Relaxed surfaces of AsSbO3 (Cc)

Miller indices refer to the conventional cell with roughly a = 19.2 Å, b = 10.2 Å, c = 14.5 Å, beta = 91.5°. A slab's termination, or an adsorbate's site, needn't be the most stable one. Unless it was free, the lattice is the bulk crystal's, which may come from another functional.

A (001) slab (16 As, 48 O and 16 Sb atoms), relaxed in r2SCAN+rVV10 with the first 40 atoms held:
80
Lattice="10.1717 0 0 -5.0858 9.4418 0 0 0 25.5862" pbc="T T F"
O 7.24 5.067 9.703
O 0.825 2.731 9.769
O 3.504 7.421 9.779
O 4.718 0.341 9.959
Sb 4.533 4.276 10.568
Sb 0.683 6.622 10.588
O 1.986 5.081 10.701
Sb 8.39 1.873 10.775
O 5.81 2.726 10.798
O -1.853 7.366 10.785
Sb -3.11 8.936 10.75
O 9.61 0.285 10.892
O 3.187 2.898 11.086
O -0.616 5.218 11.165
As 1.507 3.446 11.254
As -2.329 5.698 11.266
O 7.002 0.582 11.416
As 5.31 1.132 11.441
O 5.733 7.577 11.386
As 4.02 8.064 11.359
As 5.479 4.961 14.145
O 3.777 4.437 14.151
As -0.856 7.376 14.218
As 8.043 0.18 14.332
O 0.012 1.976 14.327
As 1.724 2.464 14.317
O -2.55 6.831 14.281
O 1.265 9.115 14.511
O 4.985 6.588 14.722
O 7.575 1.848 14.802
O 1.207 4.135 14.759
Sb 2.419 5.737 14.831
Sb -1.29 3.386 14.875
Sb -3.931 8.144 14.895
O -1.343 8.97 14.871
Sb 5.031 1.071 15.062
O 6.034 4.232 15.671
O -0.239 6.584 15.694
O 2.26 1.849 15.904
O 3.618 8.98 15.871
As 4.698 4.623 7.139
O 6.393 4.094 7.187
As 0.877 7.019 7.208
O -0.001 1.667 7.309
As 8.466 2.169 7.295
O 2.57 6.485 7.285
As -2.951 9.284 7.326
O -1.255 8.781 7.48
O -1.191 3.833 7.736
O 5.191 6.256 7.707
O 2.599 1.497 7.829
Sb -2.429 5.415 7.83
Sb 1.316 3.051 7.883
Sb 3.932 7.811 7.897
O 1.351 8.62 7.87
Sb 5.152 0.719 8.061
O 4.124 3.905 8.666
O 0.248 6.245 8.69
O 7.922 1.543 8.879
O -3.607 8.633 8.857
O 2.933 5.415 16.716
O -0.857 3.06 16.782
O -3.488 7.783 16.79
O 5.451 0.681 16.96
Sb 5.623 4.608 17.569
Sb -0.696 6.943 17.588
O -1.982 5.398 17.707
Sb 3.106 9.283 17.748
Sb 1.794 2.22 17.778
O 4.354 3.058 17.792
O 1.844 7.714 17.793
O 0.551 0.647 17.909
O 6.965 3.245 18.148
O 0.62 5.558 18.169
As -1.514 3.766 18.284
As 2.323 6.054 18.272
O 4.437 7.918 18.342
O 3.161 0.914 18.411
As -4.033 8.425 18.365
As 4.853 1.461 18.451
